Relaxed structures: Al(111) on NaCl(001) (rock salt structure)

The metal film is strained to fit the substrate, and the learned potential PET-MAD placed it. DFT then relaxed the substrate's upper half and the film's two nearest planes, with the rest of the film rigid.

The substrate's slab alone (21 Cl and 21 Na atoms), relaxed in r2SCAN+rVV10:
42
Lattice="3.9366 3.9366 0 -15.7464 11.8098 0 0 0 27.1371" pbc="T T F"
Cl 0.001 0 5.5
Cl -3.935 3.937 5.5
Cl 0.001 3.937 5.5
Cl -7.872 7.873 5.5
Cl -3.935 7.873 5.5
Cl -11.809 11.81 5.5
Cl -7.872 11.81 5.5
Na -1.966 1.969 5.595
Na 1.97 1.969 5.595
Na -5.903 5.905 5.595
Na -1.966 5.905 5.595
Na -9.84 9.842 5.595
Na -5.903 9.842 5.595
Na -9.84 13.779 5.595
Na 0 0 8.342
Cl -1.968 1.968 8.342
Cl 1.968 1.968 8.342
Na -3.937 3.937 8.342
Na 0 3.937 8.342
Cl -5.905 5.905 8.342
Cl -1.968 5.905 8.342
Na -7.873 7.873 8.342
Na -3.937 7.873 8.342
Cl -9.841 9.841 8.342
Cl -5.905 9.841 8.342
Na -11.81 11.81 8.342
Na -7.873 11.81 8.342
Cl -9.841 13.778 8.342
Na -1.966 1.97 11.088
Na 1.957 1.981 11.092
Cl -3.941 3.941 11.119
Na -5.909 5.909 11.095
Na -1.956 5.894 11.098
Cl -7.875 7.875 11.119
Cl -3.932 7.869 11.149
Na -9.848 9.848 11.099
Na -5.904 9.842 11.101
Cl -15.744 11.807 11.113
Cl -11.816 11.816 11.133
Cl -7.873 11.81 11.118
Na -9.841 13.778 11.103
Cl -0.001 3.94 11.155

The substrate's slab alone (21 Cl and 21 Na atoms), relaxed in r2SCAN+rVV10:
42
Lattice="3.9366 3.9366 0 -15.7464 11.8098 0 0 0 27.1371" pbc="T T F"
Cl 0.001 0 5.5
Cl -3.935 3.937 5.5
Cl 0.001 3.937 5.5
Cl -7.872 7.873 5.5
Cl -3.935 7.873 5.5
Cl -11.809 11.81 5.5
Cl -7.872 11.81 5.5
Na -1.966 1.969 5.595
Na 1.97 1.969 5.595
Na -5.903 5.905 5.595
Na -1.966 5.905 5.595
Na -9.84 9.842 5.595
Na -5.903 9.842 5.595
Na -9.84 13.779 5.595
Na 0 0 8.342
Cl -1.968 1.968 8.342
Cl 1.968 1.968 8.342
Na -3.937 3.937 8.342
Na 0 3.937 8.342
Cl -5.905 5.905 8.342
Cl -1.968 5.905 8.342
Na -7.873 7.873 8.342
Na -3.937 7.873 8.342
Cl -9.841 9.841 8.342
Cl -5.905 9.841 8.342
Na -11.81 11.81 8.342
Na -7.873 11.81 8.342
Cl -9.841 13.778 8.342
Na -1.956 1.976 11.089
Na -5.893 5.913 11.089
Na -1.956 5.913 11.089
Na -9.83 9.849 11.089
Na -5.893 9.849 11.089
Na -13.766 13.786 11.089
Na -9.83 13.786 11.089
Cl -3.926 3.943 11.181
Cl 0.01 3.943 11.181
Cl -7.863 7.88 11.181
Cl -3.926 7.88 11.181
Cl -15.736 11.816 11.181
Cl -11.799 11.816 11.181
Cl -7.863 11.816 11.181

The strained film alone (64 Al atoms), relaxed in r2SCAN+rVV10:
64
Lattice="3.9366 3.9366 0 -15.7464 11.8098 0 0 0 27.1371" pbc="T T F"
Al 0.713 1.313 13.412
Al -1.993 2.051 13.412
Al 2.682 3.282 13.412
Al -0.025 4.02 13.412
Al -2.731 4.758 13.412
Al -5.438 5.496 13.412
Al -8.144 6.234 13.412
Al -0.763 6.726 13.412
Al -3.469 7.464 13.412
Al -6.176 8.202 13.412
Al -8.882 8.94 13.412
Al -11.588 9.679 13.412
Al -6.914 10.909 13.412
Al -9.62 11.647 13.412
Al -12.327 12.385 13.412
Al -10.358 14.353 13.412
Al -0.848 0.906 15.756
Al 1.12 2.874 15.756
Al -1.586 3.612 15.756
Al -4.293 4.35 15.756
Al 0.382 5.581 15.756
Al -2.324 6.319 15.756
Al -5.031 7.057 15.756
Al -7.737 7.795 15.756
Al -10.444 8.533 15.756
Al -3.062 9.025 15.756
Al -5.769 9.763 15.756
Al -8.475 10.501 15.756
Al -11.182 11.239 15.756
Al -13.888 11.978 15.756
Al -9.213 13.208 15.756
Al -11.92 13.946 15.756
Al -0.447 2.469 18.085
Al -3.154 3.207 18.085
Al 1.521 4.437 18.085
Al -1.185 5.176 18.085
Al -3.892 5.914 18.085
Al -6.598 6.652 18.085
Al -9.305 7.39 18.085
Al -1.924 7.882 18.085
Al -4.63 8.62 18.085
Al -7.336 9.358 18.085
Al -10.043 10.096 18.085
Al -12.749 10.834 18.085
Al -8.074 12.065 18.085
Al -10.781 12.803 18.085
Al -13.487 13.541 18.085
Al -11.519 15.509 18.085
Al 0.701 1.321 20.389
Al -2.006 2.059 20.389
Al 2.669 3.289 20.389
Al -0.037 4.027 20.389
Al -2.744 4.765 20.389
Al -5.45 5.504 20.389
Al -8.157 6.242 20.389
Al -0.775 6.734 20.389
Al -3.482 7.472 20.389
Al -6.188 8.21 20.389
Al -8.895 8.948 20.389
Al -11.601 9.686 20.389
Al -6.926 10.916 20.389
Al -9.633 11.654 20.389
Al -12.339 12.393 20.389
Al -10.371 14.361 20.389
